Relaxed structures: Fm-3m RbI(100) on P63/mmc MoTe2(0001)

6 cells of RbI(100) on 15 of MoTe2(0001), with [01-1] along [11-20]; the film is strained by +2.8% and −1.1% in the plane and +0.1% along its normal. The learned potential PET-MAD placed the film on the substrate, for up to three pairs of terminations. DFT then relaxed up to 6 Å on each side of the interface, with the rest of the substrate held and the rest of the film rigid, and the same atoms of each slab alone.

The interface (30 I, 60 Mo, 30 Rb and 120 Te atoms), relaxed in r2SCAN+rVV10:
240
Lattice="-10.6375 0 0 5.3187 -15.3538 0 0 0 57.6" pbc="T T F"
Te -3.551 -14.33 7.205
Te -0.005 -14.33 7.205
Te 3.541 -14.33 7.205
Te -5.324 -11.259 7.205
Te -1.778 -11.259 7.205
Te 1.768 -11.259 7.205
Te -7.097 -8.189 7.205
Te -3.551 -8.189 7.205
Te -0.005 -8.189 7.205
Te -5.324 -5.118 7.205
Te -1.778 -5.118 7.205
Te 1.768 -5.118 7.205
Te -7.097 -2.047 7.205
Te -3.551 -2.047 7.205
Te -0.005 -2.047 7.205
Mo -5.326 -13.306 8.994
Mo -1.78 -13.306 8.994
Mo 1.766 -13.306 8.994
Mo -3.553 -10.235 8.994
Mo -0.007 -10.235 8.994
Mo 3.539 -10.235 8.994
Mo -5.326 -7.164 8.994
Mo -1.78 -7.164 8.994
Mo 1.766 -7.164 8.994
Mo -7.099 -4.094 8.994
Mo -3.553 -4.094 8.994
Mo -0.007 -4.094 8.994
Mo -8.871 -1.023 8.994
Mo -5.326 -1.023 8.994
Mo -1.78 -1.023 8.994
Te -3.552 -14.33 10.788
Te -0.006 -14.33 10.788
Te 3.54 -14.33 10.788
Te -5.325 -11.26 10.788
Te -1.779 -11.26 10.788
Te 1.767 -11.26 10.788
Te -7.097 -8.189 10.788
Te -3.552 -8.189 10.788
Te -0.006 -8.189 10.788
Te -5.325 -5.118 10.788
Te -1.779 -5.118 10.788
Te 1.767 -5.118 10.788
Te -7.097 -2.047 10.788
Te -3.552 -2.047 10.788
Te -0.006 -2.047 10.788
Te -5.319 -13.307 14.266
Te -1.773 -13.307 14.266
Te 1.773 -13.307 14.266
Te -3.546 -10.236 14.266
Te 0 -10.236 14.266
Te 3.546 -10.236 14.266
Te -5.319 -7.165 14.266
Te -1.773 -7.165 14.266
Te 1.773 -7.165 14.266
Te -7.092 -4.094 14.266
Te -3.546 -4.094 14.266
Te 0 -4.094 14.266
Te -8.865 -1.024 14.266
Te -5.319 -1.024 14.266
Te -1.773 -1.024 14.266
Mo -3.546 -14.33 16.061
Mo 0 -14.33 16.061
Mo 3.546 -14.33 16.061
Mo -5.319 -11.259 16.061
Mo -1.773 -11.259 16.061
Mo 1.773 -11.259 16.061
Mo -7.092 -8.189 16.061
Mo -3.546 -8.189 16.061
Mo 0 -8.189 16.061
Mo -5.319 -5.118 16.061
Mo -1.773 -5.118 16.061
Mo 1.773 -5.118 16.061
Mo -7.092 -2.047 16.061
Mo -3.546 -2.047 16.061
Mo 0 -2.047 16.061
Te -5.319 -13.307 17.857
Te -1.773 -13.307 17.857
Te 1.773 -13.307 17.857
Te -3.546 -10.236 17.857
Te 0 -10.236 17.857
Te 3.546 -10.236 17.857
Te -5.319 -7.165 17.857
Te -1.773 -7.165 17.857
Te 1.773 -7.165 17.857
Te -7.092 -4.094 17.857
Te -3.546 -4.094 17.857
Te 0 -4.094 17.857
Te -8.865 -1.024 17.857
Te -5.319 -1.024 17.857
Te -1.773 -1.024 17.857
Te -3.546 -14.33 21.386
Te 0 -14.33 21.386
Te 3.546 -14.33 21.386
Te -5.319 -11.259 21.386
Te -1.773 -11.259 21.386
Te 1.773 -11.259 21.386
Te -7.092 -8.189 21.386
Te -3.546 -8.189 21.386
Te 0 -8.189 21.386
Te -5.319 -5.118 21.386
Te -1.773 -5.118 21.386
Te 1.773 -5.118 21.386
Te -7.092 -2.047 21.386
Te -3.546 -2.047 21.386
Te 0 -2.047 21.386
Mo -5.319 -13.307 23.181
Mo -1.773 -13.307 23.181
Mo 1.773 -13.307 23.181
Mo -3.546 -10.236 23.181
Mo 0 -10.236 23.181
Mo 3.546 -10.236 23.181
Mo -5.319 -7.165 23.181
Mo -1.773 -7.165 23.181
Mo 1.773 -7.165 23.181
Mo -7.092 -4.094 23.181
Mo -3.546 -4.094 23.181
Mo 0 -4.094 23.181
Mo -8.865 -1.024 23.181
Mo -5.319 -1.024 23.181
Mo -1.773 -1.024 23.181
Te -3.546 -14.33 24.976
Te 0 -14.33 24.976
Te 3.546 -14.33 24.976
Te -5.319 -11.259 24.976
Te -1.773 -11.259 24.976
Te 1.773 -11.259 24.976
Te -7.092 -8.189 24.976
Te -3.546 -8.189 24.976
Te 0 -8.189 24.976
Te -5.319 -5.118 24.976
Te -1.773 -5.118 24.976
Te 1.773 -5.118 24.976
Te -7.092 -2.047 24.976
Te -3.546 -2.047 24.976
Te 0 -2.047 24.976
Te -3.545 -10.236 28.45
Te 0.01 -10.236 28.45
Te -8.86 -1.023 28.45
Te -5.313 -1.023 28.45
Te -5.314 -13.307 28.468
Te -1.767 -13.323 28.46
Te 1.779 -13.307 28.468
Te -7.086 -10.235 28.465
Te -5.316 -7.165 28.466
Te -1.767 -7.166 28.458
Te 1.781 -7.165 28.466
Te -7.086 -4.111 28.462
Te -3.544 -4.096 28.455
Te 0.01 -4.096 28.455
Te -1.768 -1.014 28.456
Mo -1.767 -11.264 30.231
Mo -1.767 -5.113 30.245
Mo -7.086 -2.056 30.234
Mo -3.542 -2.045 30.241
Mo 0.007 -2.045 30.242
Mo -3.544 -14.339 30.261
Mo 0.009 -14.34 30.261
Mo 3.551 -14.327 30.263
Mo -5.31 -11.257 30.256
Mo 1.775 -11.257 30.256
Mo -7.086 -8.193 30.261
Mo -3.542 -8.193 30.251
Mo 0.007 -8.193 30.251
Mo -5.308 -5.12 30.264
Mo 1.774 -5.12 30.264
Te -1.767 -13.308 32.038
Te -3.524 -10.241 32.032
Te -0.01 -10.241 32.032
Te -1.767 -7.162 32.036
Te -7.086 -4.095 32.05
Te -3.53 -4.082 32.04
Te -0.004 -4.081 32.039
Te -8.851 -1.042 32.037
Te -5.321 -1.043 32.036
Te -1.767 -1.028 32.043
Te -5.31 -13.3 32.055
Te 1.776 -13.3 32.055
Te -7.086 -10.241 32.058
Te -5.309 -7.171 32.055
Te 1.774 -7.171 32.055
Rb 3.542 -12.742 35.742
Rb -7.095 -7.634 35.739
Rb -7.095 -2.49 35.722
Rb -1.776 -2.534 35.742
I -4.451 -15.279 35.78
I 0.898 -15.277 35.781
Rb -1.777 -12.711 35.846
I -4.476 -10.184 35.843
I 0.923 -10.183 35.846
I -4.455 -5.097 35.791
I 0.901 -5.098 35.792
Rb -1.777 -7.657 35.859
Rb -4.444 -15.327 39.419
Rb 0.885 -15.326 39.419
I -1.779 -12.761 39.431
I 3.54 -12.773 39.395
I -1.778 -7.651 39.438
I -7.097 -7.641 39.397
Rb -4.444 -5.087 39.423
Rb 0.889 -5.088 39.424
I -7.097 -2.521 39.375
I -1.779 -2.536 39.382
Rb -4.453 -10.206 39.45
Rb 0.897 -10.207 39.452
I -4.44 -15.336 43.066
I 0.879 -15.336 43.066
Rb -1.78 -12.777 43.066
Rb 3.538 -12.777 43.066
I -4.44 -10.218 43.066
I 0.879 -10.218 43.066
Rb -7.099 -7.659 43.066
Rb -1.78 -7.659 43.066
I -4.44 -5.1 43.066
I 0.879 -5.1 43.066
Rb -7.099 -2.541 43.066
Rb -1.78 -2.541 43.066
Rb -4.429 -15.326 46.732
Rb 0.89 -15.326 46.732
I -1.786 -12.775 46.724
I 3.533 -12.775 46.724
Rb -4.429 -10.208 46.732
Rb 0.89 -10.208 46.732
I -7.104 -7.657 46.724
I -1.786 -7.657 46.724
Rb -4.429 -5.09 46.732
Rb 0.89 -5.09 46.732
I -7.104 -2.539 46.724
I -1.786 -2.539 46.724
I -4.44 -15.332 50.396
I 0.879 -15.332 50.396
Rb -1.779 -12.772 50.37
Rb 3.539 -12.772 50.37
I -4.44 -10.214 50.396
I 0.879 -10.214 50.396
Rb -7.098 -7.654 50.37
Rb -1.779 -7.654 50.37
I -4.44 -5.096 50.396
I 0.879 -5.096 50.396
Rb -7.098 -2.536 50.37
Rb -1.779 -2.536 50.37

The strained slab of Fm-3m RbI(100) alone (30 I and 30 Rb atoms), relaxed in r2SCAN+rVV10:
60
Lattice="-10.6375 0 0 5.3187 -15.3538 0 0 0 28" pbc="T T F"
I -4.434 -15.297 6.671
I 0.882 -15.298 6.672
Rb -1.771 -12.739 6.712
Rb 3.544 -12.744 6.713
I -4.436 -10.179 6.667
I 0.882 -10.177 6.675
Rb -7.084 -7.626 6.719
Rb -1.773 -7.624 6.712
I -4.432 -5.065 6.664
I 0.886 -5.062 6.669
Rb -7.095 -2.508 6.71
Rb -1.772 -2.508 6.711
Rb -4.432 -15.331 10.337
Rb 0.882 -15.332 10.339
Rb -4.436 -10.213 10.339
Rb 0.878 -10.217 10.345
Rb -4.434 -5.091 10.335
Rb 0.881 -5.094 10.341
I -7.098 -2.533 10.349
I -1.777 -2.528 10.35
I -1.784 -12.78 10.352
I 3.54 -12.768 10.35
I -7.096 -7.651 10.357
I -1.776 -7.652 10.352
I -4.441 -15.345 14.006
I 0.878 -15.345 14.006
Rb -1.781 -12.786 14.006
Rb 3.538 -12.786 14.006
I -4.441 -10.227 14.006
I 0.878 -10.227 14.006
Rb -7.1 -7.668 14.006
Rb -1.781 -7.668 14.006
I -4.441 -5.109 14.006
I 0.878 -5.109 14.006
Rb -7.1 -2.55 14.006
Rb -1.781 -2.55 14.006
Rb -4.43 -15.335 17.672
Rb 0.889 -15.335 17.672
I -1.787 -12.784 17.664
I 3.532 -12.784 17.664
Rb -4.43 -10.217 17.672
Rb 0.889 -10.217 17.672
I -7.105 -7.667 17.664
I -1.787 -7.667 17.664
Rb -4.43 -5.099 17.672
Rb 0.889 -5.099 17.672
I -7.105 -2.548 17.664
I -1.787 -2.548 17.664
I -4.441 -15.341 21.336
I 0.878 -15.341 21.336
Rb -1.78 -12.782 21.31
Rb 3.539 -12.782 21.31
I -4.441 -10.223 21.336
I 0.878 -10.223 21.336
Rb -7.099 -7.664 21.31
Rb -1.78 -7.664 21.31
I -4.441 -5.106 21.336
I 0.878 -5.106 21.336
Rb -7.099 -2.546 21.31
Rb -1.78 -2.546 21.31
